Relaxed structures: Fm-3m Al(100) on Fm-3m SrO(100)

8 cells of Al(100) on 5 of SrO(100), with [010] along [01-3]; the film is strained by +2.3% and +2.3% in the plane and −2.3% along its normal. The learned potential PET-MAD placed the film on the substrate, for up to three pairs of terminations. DFT then relaxed up to 6 Å on each side of the interface, with the rest of the substrate held and the rest of the film rigid, and the same atoms of each slab alone.

The interface (Al48O35Sr35), relaxed in r2SCAN+rVV10:
118
Lattice="3.6408 7.2816 0 -7.2816 3.6408 0 0 0 43.2" pbc="T T F"
Sr 0 0 7.354
O -1.821 1.816 7.424
Sr -3.641 3.641 7.354
Sr 0 3.641 7.354
O -5.462 5.457 7.424
O -1.822 5.457 7.424
O 1.819 5.457 7.424
Sr -3.641 7.282 7.354
Sr 0 7.282 7.354
O -1.822 9.098 7.424
O -0.001 0.001 9.905
Sr -1.82 1.822 9.904
O -3.642 3.642 9.905
O -0.001 3.642 9.905
Sr -5.461 5.463 9.904
Sr -1.82 5.463 9.904
Sr 1.821 5.463 9.904
O -3.642 7.283 9.905
O -0.001 7.283 9.905
Sr -1.82 9.104 9.904
Sr 0 0 12.485
O -1.82 1.82 12.485
Sr -3.641 3.641 12.485
Sr 0 3.641 12.485
O -5.461 5.461 12.485
O -1.82 5.461 12.485
O 1.82 5.461 12.485
Sr -3.641 7.282 12.485
Sr 0 7.282 12.485
O -1.82 9.102 12.485
O 0 0 15.06
Sr -1.82 1.82 15.06
O -3.641 3.641 15.06
O 0 3.641 15.06
Sr -5.461 5.461 15.06
Sr -1.82 5.461 15.06
Sr 1.82 5.461 15.06
O -3.641 7.282 15.06
O 0 7.282 15.06
Sr -1.82 9.102 15.06
Sr 0 0 17.634
O -1.82 1.82 17.634
Sr -3.641 3.641 17.634
Sr 0 3.641 17.634
O -5.461 5.461 17.634
O -1.82 5.461 17.634
O 1.82 5.461 17.634
Sr -3.641 7.282 17.634
Sr 0 7.282 17.634
O -1.82 9.102 17.634
O -0.005 0.031 20.238
Sr -1.851 1.835 20.174
O 0.035 3.647 20.248
O -3.688 3.696 20.204
Sr -5.465 5.48 20.208
Sr -1.836 5.476 20.173
Sr 1.802 5.478 20.248
O -3.703 7.293 20.243
O 0.009 7.277 20.201
Sr -1.818 9.134 20.172
O -1.844 9.178 22.549
O -1.86 1.831 22.55
O -1.856 5.489 22.551
Sr 0.009 0.039 22.814
Sr -0.246 3.677 22.813
Sr -3.462 7.297 22.813
Sr -0.061 7.425 22.825
Sr -3.624 3.607 22.919
O 1.794 5.477 22.925
O -5.513 5.533 23.215
Al 1.74 5.34 24.723
Al -5.502 5.829 25.018
Al -1.759 2.984 26.04
Al -2.809 5.646 26.007
Al -0.06 6.629 26.132
Al 2.883 7.596 26.076
Al -3.435 8.393 26.116
Al -0.815 9.317 26.071
Al 0.127 2.141 27.89
Al 1.875 5.707 27.949
Al -3.599 3.888 28
Al -0.858 4.795 27.989
Al -4.507 6.623 27.957
Al 1.013 8.445 28.002
Al -2.646 10.305 27.993
Al -1.76 7.522 28.09
Al -1.749 2.987 29.936
Al 0.979 3.935 29.928
Al -5.401 4.844 29.94
Al 2.799 7.563 29.924
Al -3.578 8.473 29.946
Al -2.684 5.724 29.954
Al 0.08 6.636 29.984
Al -0.842 9.349 29.994
Al 0.068 2.098 32.039
Al -3.573 3.918 32.039
Al -0.842 4.828 32.039
Al 1.889 5.738 32.039
Al -4.483 6.649 32.039
Al -1.752 7.559 32.039
Al 0.978 8.469 32.039
Al -2.662 10.289 32.039
Al -1.754 3.007 34.014
Al 0.977 3.917 34.014
Al -5.394 4.828 34.014
Al -2.664 5.738 34.014
Al 0.067 6.648 34.014
Al 2.797 7.558 34.014
Al -3.574 8.468 34.014
Al -0.843 9.379 34.014
Al 0.066 2.096 36.007
Al -3.575 3.916 36.007
Al -0.844 4.827 36.007
Al 1.887 5.737 36.007
Al -4.485 6.647 36.007
Al -1.754 7.557 36.007
Al 0.976 8.467 36.007
Al -2.664 10.288 36.007

The strained slab of Fm-3m Al(100) alone (Al48), relaxed in r2SCAN+rVV10:
48
Lattice="3.6408 7.2816 0 -7.2816 3.6408 0 0 0 23.04" pbc="T T F"
Al -1.817 3.083 6.415
Al 0.914 3.993 6.415
Al -5.458 4.903 6.415
Al -2.727 5.813 6.415
Al 0.003 6.723 6.415
Al 2.734 7.634 6.415
Al -3.637 8.544 6.415
Al -0.907 9.454 6.415
Al 0.004 2.172 8.417
Al -3.637 3.993 8.417
Al -0.907 4.903 8.417
Al 1.824 5.813 8.417
Al -4.547 6.723 8.417
Al -1.817 7.634 8.417
Al 0.914 8.544 8.417
Al -2.727 10.364 8.417
Al -1.816 3.083 10.404
Al 0.914 3.993 10.404
Al -5.457 4.903 10.404
Al -2.727 5.813 10.404
Al 0.004 6.724 10.404
Al 2.735 7.634 10.404
Al -3.637 8.544 10.404
Al -0.906 9.454 10.404
Al 0.005 2.173 12.51
Al -3.636 3.993 12.51
Al -0.906 4.904 12.51
Al 1.825 5.814 12.51
Al -4.546 6.724 12.51
Al -1.816 7.634 12.51
Al 0.915 8.544 12.51
Al -2.726 10.365 12.51
Al -1.817 3.083 14.485
Al 0.913 3.993 14.485
Al -5.458 4.903 14.485
Al -2.727 5.813 14.485
Al 0.003 6.723 14.485
Al 2.734 7.633 14.485
Al -3.638 8.544 14.485
Al -0.907 9.454 14.485
Al 0.003 2.171 16.478
Al -3.638 3.992 16.478
Al -0.907 4.902 16.478
Al 1.823 5.812 16.478
Al -4.548 6.722 16.478
Al -1.818 7.632 16.478
Al 0.913 8.543 16.478
Al -2.728 10.363 16.478
